Relaxed surfaces of Mg3TeSe2 (Cc)

Miller indices refer to the conventional cell with roughly a = 7.6 Å, b = 13.1 Å, c = 7.5 Å, beta = 109.3°. A slab's termination, or an adsorbate's site, needn't be the most stable one. Unless it was free, the lattice is the bulk crystal's, which may come from another functional.

A (010) slab (12 Mg, 8 Se and 4 Te atoms), relaxed in r2SCAN+rVV10:
24
Lattice="7.4519 0 0 -2.4658 7.0422 0 0 0 25.1258" pbc="T T F"
Te -0.027 2.815 6.942
Se 2.498 6.29 7.057
Mg 7.171 0.219 7.659
Mg 2.325 3.901 7.735
Mg 3.725 0.143 9.082
Mg -1.18 3.626 9.322
Se -1.136 6.232 9.322
Se 3.829 2.715 9.407
Mg 0.174 0.153 11.416
Se 0.097 2.728 11.43
Te 2.564 6.239 11.384
Mg 2.585 3.461 11.557
Mg -1.141 3.461 13.569
Mg 3.9 0.153 13.71
Se 3.823 2.728 13.696
Te -1.162 6.239 13.742
Se 0.103 2.715 15.719
Mg 2.546 3.626 15.804
Se 2.59 6.232 15.804
Mg -0.001 0.143 16.043
Mg 6.051 3.901 17.391
Mg 3.445 0.219 17.467
Se -1.228 6.29 18.069
Te 3.699 2.815 18.183

A (101) slab (30 Mg, 20 Se and 10 Te atoms), relaxed in r2SCAN+rVV10 with the first 12 atoms held:
60
Lattice="12.1636 0 0 0 12.9393 0 0 0 23.1783" pbc="T T F"
Mg 9.117 1.067 11.474
Mg 3.035 5.403 11.474
Se 10.583 3.178 11.59
Se 4.501 3.291 11.59
Se 4.485 7.537 11.595
Te 10.561 7.583 11.579
Mg 2.886 9.563 11.595
Mg 8.968 9.846 11.595
Te 4.479 11.826 11.579
Se 10.567 11.872 11.595
Mg 2.981 1.221 11.704
Mg 9.063 5.249 11.704
Te 4.569 7.594 7.008
Te 10.651 11.815 7.008
Se 4.612 3.186 7.229
Se 10.694 3.284 7.229
Se 10.713 7.542 7.163
Se 4.632 11.867 7.163
Mg 3.435 1.047 7.654
Mg 9.426 1.192 7.722
Mg 3.345 5.277 7.722
Mg 9.517 5.423 7.654
Mg 9.361 9.554 7.753
Mg 3.279 9.855 7.753
Mg 0.004 7.533 9.253
Mg 6.086 11.875 9.253
Te 1.39 1.083 9.447
Se 7.544 1.071 9.423
Mg 5.926 3.099 9.404
Mg 12.008 3.371 9.404
Se 1.462 5.399 9.423
Te 7.472 5.387 9.447
Mg 5.92 7.686 9.429
Mg 12.002 11.723 9.429
Se 1.422 9.675 9.471
Se 7.504 9.734 9.471
Se 1.412 1.072 13.747
Te 7.516 1.081 13.734
Te 1.434 5.389 13.734
Se 7.494 5.398 13.747
Mg 6.026 7.543 13.728
Se 1.414 9.73 13.71
Se 7.495 9.679 13.71
Mg 12.108 11.866 13.728
Mg 12.003 3.126 13.784
Mg 5.921 3.344 13.784
Mg 12.044 7.67 13.95
Mg 5.963 11.739 13.95
Mg 3.34 1.069 15.405
Mg 9.422 5.4 15.405
Mg 9.339 9.612 15.445
Mg 3.257 9.797 15.445
Mg 9.502 1.163 15.589
Mg 3.42 5.306 15.589
Se 4.6 3.157 15.95
Se 10.682 3.312 15.95
Se 10.571 7.528 16.013
Se 4.489 11.88 16.013
Te 4.701 7.613 16.176
Te 10.783 11.796 16.176

A (33-1) slab (30 Mg, 20 Se and 10 Te atoms), relaxed in r2SCAN+rVV10 with the first 12 atoms held:
60
Lattice="7.4682 0 0 -0.0367 21.0997 0 0 0 23.1806" pbc="T T F"
Mg 7.129 3.524 11.469
Mg 2.136 6.897 11.482
Se 4.723 2.6 11.59
Se 7.159 6.112 11.582
Te 2.199 9.65 11.582
Mg 4.867 10.414 11.624
Te 4.742 13.167 11.617
Mg 7.357 14.074 11.611
Se 7.238 16.662 11.638
Se 2.222 20.184 11.601
Mg 4.663 0.021 11.7
Mg 2.163 17.604 11.711
Te 4.566 2.733 6.999
Te 7.161 6.252 7.041
Se 2.227 9.727 7.225
Se 4.685 13.104 7.199
Se 7.08 16.646 7.228
Se 2.007 20.292 7.203
Mg 4.312 0.117 7.598
Mg 7.031 3.629 7.677
Mg 1.746 17.856 7.661
Mg 2.075 7.301 7.768
Mg 4.432 10.707 7.831
Mg 6.838 14.224 7.789
Mg 3.406 13.896 9.243
Mg 0.932 10.551 9.254
Mg 1.131 0.035 9.431
Mg 3.485 3.503 9.445
Mg 5.968 6.996 9.435
Se 0.952 13.129 9.44
Te 3.428 16.648 9.432
Mg 6.082 17.418 9.43
Se 1.04 2.63 9.478
Se 3.525 6.101 9.471
Se 6.007 9.586 9.469
Te 5.969 20.182 9.464
Te 1.005 2.588 13.709
Se 3.459 16.653 13.734
Mg 5.912 17.529 13.741
Se 5.946 20.131 13.692
Mg 3.652 3.377 13.833
Te 3.519 6.132 13.77
Mg 6.12 7.058 13.794
Se 6.014 9.639 13.788
Se 0.986 13.168 13.758
Mg 0.95 20.923 13.762
Mg 0.941 10.588 13.914
Mg 3.405 14.063 13.924
Mg 4.339 10.723 15.366
Mg 6.788 14.128 15.407
Mg 4.612 0.196 15.482
Mg 6.882 3.842 15.533
Mg 1.852 7.353 15.549
Mg 1.996 17.665 15.531
Se 4.755 2.632 15.992
Se 7.121 6.281 15.998
Se 2.121 9.784 16.015
Se 4.582 13.131 15.973
Te 7.01 16.712 16.16
Te 2.163 20.272 16.182

A (22-1) slab (24 Mg, 16 Se and 8 Te atoms), relaxed in r2SCAN+rVV10 with the first 20 atoms held:
48
Lattice="7.4682 0 0 -1.2669 14.237 0 0 0 26.594" pbc="T T F"
Mg 3.43 4.225 10.897
Se 1.037 3.283 10.967
Mg 1.155 0.721 11.332
Te 4.742 14.062 11.474
Mg 4.867 11.342 11.899
Te 2.199 10.58 11.972
Mg 2.136 7.844 12.29
Se -0.31 7.083 12.508
Mg -0.339 4.508 12.788
Se 4.723 3.613 13.048
Mg 4.663 1.08 13.546
Se 2.258 0.139 13.591
Mg 0.933 11.842 14.09
Se 6.008 10.9 14.16
Mg 6.127 8.338 14.525
Te 3.512 7.442 14.668
Mg 3.637 4.722 15.092
Te 0.968 3.961 15.166
Mg 0.906 1.224 15.483
Se 5.928 0.463 15.701
Se 4.468 13.248 7.194
Se 1.994 9.795 7.538
Mg 4.149 10.881 7.873
Te -0.424 6.49 8.023
Mg 2.002 7.513 8.536
Te 4.462 3.077 8.575
Mg 4.485 0.398 8.928
Mg 6.943 3.998 9.089
Mg 6.001 13.04 9.079
Se 0.906 13.626 9.378
Mg 1.048 11.029 9.537
Se 5.935 10.354 9.72
Mg 5.963 7.641 10.29
Se 3.515 6.782 10.407
Mg 4.67 12.098 16.15
Se 2.245 11.172 16.178
Se -0.226 7.709 16.717
Mg 2.173 8.635 16.857
Mg 4.484 1.802 17.35
Se 4.759 4.302 17.345
Mg -0.234 5.155 17.47
Mg 0.774 12.445 17.812
Te 2.062 0.88 18.013
Mg 5.622 8.88 18.272
Te 5.81 11.571 18.593
Mg 2.988 5.569 18.837
Se 3.4 8.058 18.964
Se 0.888 4.636 19.545
